Relaxed point defects in Ag3PS4 (Pmn21)

Each is one defect in a periodic cell, named by the atoms that it adds and removes. Nearby atoms may have rearranged, and its site needn't be the most stable one. Unless it was free, the lattice is the bulk crystal's, which may come from another functional.

Pt in place of one Ag atom (Ag17P6PtS24, charge +3), loosely relaxed in r2SCAN:
48
Lattice="0 6.9021 -6.5184 7.6401 0 -6.5184 -7.6401 -6.9021 -6.5184" pbc="T T T"
Ag 1.715 2.117 -16.613
P 0.065 -1.331 -16.445
S -0.011 0.518 -15.558
Ag -2.058 -2.001 -13.55
Ag 1.997 -2.179 -13.296
Ag 5.778 5.005 -13.278
P -3.931 1.344 -13.242
P 3.781 1.361 -13.246
Pt -0.377 -6.192 -12.964
S -1.977 -4.524 -12.852
Ag -0.193 1.273 -12.604
S 2.124 2.413 -12.554
S 3.823 -0.528 -12.437
S -2.442 2.557 -12.444
S -3.678 -0.477 -12.335
S -0.026 -1.216 -11.999
Ag -1.362 -5.018 -10.553
Ag 1.568 1.851 -10.154
Ag 6.062 1.984 -10.201
Ag -1.692 1.899 -10.138
P 0 -1.38 -9.952
Ag 3.793 -0.935 -9.89
Ag -3.697 -1.09 -9.664
Ag 3.712 5.973 -9.704
S 5.959 4.571 -9.516
S -1.618 -2.553 -9.373
S -5.922 -2.369 -9.311
S 1.715 -2.327 -9.31
S 1.649 4.44 -9.332
S -1.753 4.491 -9.268
S -0.088 0.423 -8.935
S -3.76 -5.461 -8.752
S -3.848 1.33 -8.776
S 3.825 1.42 -8.829
Ag 2.472 4.904 -7.029
Ag -2.043 -2.006 -6.949
Ag 1.936 -1.997 -6.791
P 3.826 1.306 -6.801
S -5.781 -4.716 -6.09
Ag 0.109 1.231 -6.132
S -2.172 2.427 -6.096
S 2.349 2.46 -5.967
S 3.831 -0.529 -5.907
S 0.309 5.559 -5.576
S -0.088 -1.183 -5.354
Ag 1.653 1.957 -3.533
P -0.055 -1.432 -3.309
S -0.056 0.473 -2.299

Pt in place of one Ag atom (Ag17P6PtS24, charge +1), loosely relaxed in r2SCAN:
48
Lattice="0 6.9021 -6.5184 7.6401 0 -6.5184 -7.6401 -6.9021 -6.5184" pbc="T T T"
Pt 1.769 1.458 -16.824
P 0.051 -1.461 -16.474
S -1.703 -2.322 -15.871
S 0.21 0.434 -15.499
Ag -2.003 -2.215 -13.387
Ag 2.033 -2.079 -13.358
Ag 5.468 4.849 -13.43
P -3.719 1.283 -13.227
P 3.667 1.36 -13.244
Ag -0.033 1.117 -12.758
Ag 0.169 -5.874 -12.669
S -2.153 2.44 -12.574
S 2.079 2.449 -12.554
S -2.095 -4.589 -12.489
S -3.698 -0.59 -12.449
S 3.737 -0.488 -12.398
S -0.023 -1.288 -11.996
Ag 6.036 2.067 -10.264
Ag -1.741 2.049 -10.141
Ag 1.692 2.002 -10.051
Ag -1.447 -4.884 -10.001
P -0.05 -1.318 -9.936
Ag -3.88 -0.986 -9.828
Ag 3.679 5.967 -9.769
Ag 3.687 -0.958 -9.659
S -1.767 4.563 -9.358
S -5.949 -2.509 -9.288
S -1.742 -2.352 -9.346
S 1.594 -2.356 -9.325
S 1.622 4.517 -9.29
S -0.121 0.559 -9.059
S -4.028 1.458 -8.92
S -3.78 -5.495 -8.735
S 3.888 1.416 -8.735
Ag -2.121 -1.931 -6.907
Ag 2.046 -1.945 -6.909
Ag 2.123 4.833 -6.841
P 3.859 1.346 -6.681
Ag -0.013 1.044 -6.411
S -2.235 2.354 -6.227
S 2.171 2.366 -6.041
S -5.361 -4.534 -5.815
S 3.829 -0.528 -5.847
S -0.032 -1.32 -5.459
S 0 5.489 -5.487
Ag 1.623 1.893 -3.649
P -0.054 -1.346 -3.406
S -0.07 0.501 -2.483

Pt in place of one Ag atom (Ag17P6PtS24, charge -1), loosely relaxed in r2SCAN:
48
Lattice="0 6.9021 -6.5184 7.6401 0 -6.5184 -7.6401 -6.9021 -6.5184" pbc="T T T"
Pt 1.326 1.493 -17.312
P 0.011 -1.482 -16.438
S -1.707 -2.374 -15.738
S 0.117 0.466 -15.703
Ag 5.393 4.889 -13.463
Ag -1.969 -2.111 -13.26
Ag 2.231 -2.038 -13.305
P -3.694 1.387 -13.261
P 3.823 1.398 -13.177
Ag 0.105 1.066 -13.11
Ag -0.109 -6.283 -12.996
S -2.099 -4.589 -12.586
S -2.024 2.368 -12.533
S -3.707 -0.504 -12.433
S 2.167 2.42 -12.444
S 3.897 -0.469 -12.31
S 0.08 -1.245 -11.974
Ag -1.363 -4.6 -10.133
Ag -2.086 1.877 -10.059
Ag 5.975 2.092 -10.116
Ag 1.791 2.071 -10.011
P -0.021 -1.253 -9.921
Ag -4.026 -0.712 -9.864
Ag 3.795 5.946 -9.667
Ag 3.7 -1.121 -9.612
S -1.791 -2.183 -9.377
S -1.691 4.535 -9.353
S 1.546 -2.388 -9.257
S 1.67 4.578 -9.261
S -5.928 -2.439 -9.243
S -0.066 0.646 -9.121
S -3.575 -5.468 -8.786
S 3.855 1.297 -8.717
S -4.152 1.519 -8.679
Ag -2.097 -2.069 -6.878
Ag 2.151 -2.022 -6.862
Ag 2.119 4.944 -6.794
P 3.828 1.367 -6.668
Ag -0.006 1.015 -6.517
S -5.44 -4.545 -6.147
S -2.118 2.416 -6.05
S 2.154 2.387 -6.029
S 3.828 -0.491 -5.776
S 0.023 -1.317 -5.463
S -0.056 5.177 -5.434
Ag 1.864 1.977 -3.533
P -0.014 -1.321 -3.416
S 0.007 0.552 -2.55

Pt in place of one Ag atom (Ag17P6PtS24, atomic moments summing to 0.8 μB), loosely relaxed in r2SCAN:
48
Lattice="0 6.9021 -6.5184 7.6401 0 -6.5184 -7.6401 -6.9021 -6.5184" pbc="T T T"
Pt 1.677 1.508 -16.859
P 0.018 -1.456 -16.476
S 0.131 0.422 -15.54
Ag -2.017 -2.163 -13.384
Ag 2.082 -2.097 -13.353
Ag 5.472 4.839 -13.413
P 3.736 1.364 -13.261
P -3.738 1.32 -13.209
Ag 0.021 1.096 -12.829
Ag 0.057 -5.913 -12.697
S -2.11 2.41 -12.575
S -2.128 -4.564 -12.514
S 2.131 2.433 -12.536
S -3.705 -0.563 -12.422
S 3.778 -0.488 -12.392
S 0.005 -1.297 -11.996
Ag 6.045 2.047 -10.222
Ag 1.708 2.008 -10.073
Ag -1.813 2.051 -10.107
Ag -1.423 -4.809 -10.046
P -0.033 -1.31 -9.936
Ag -3.923 -0.912 -9.8
Ag 3.686 -0.97 -9.702
Ag 3.719 5.96 -9.728
S -1.751 -2.313 -9.363
S -5.964 -2.492 -9.289
S 1.599 -2.369 -9.313
S 1.628 4.521 -9.287
S 5.924 4.537 -9.34
S -1.761 4.566 -9.349
S -0.099 0.572 -9.084
S -4.04 1.478 -8.848
S -3.753 -5.484 -8.729
S 3.87 1.393 -8.733
Ag -2.136 -1.995 -6.906
Ag 2.076 -1.976 -6.898
Ag 2.144 4.852 -6.835
P 3.839 1.348 -6.683
Ag -0.011 1.01 -6.437
S -2.186 2.358 -6.157
S 2.148 2.359 -6.044
S -5.408 -4.549 -5.876
S 3.829 -0.52 -5.833
S -0.025 -1.348 -5.466
S -0.008 5.426 -5.491
Ag 1.663 1.918 -3.614
P -0.049 -1.348 -3.414
S -0.049 0.492 -2.494
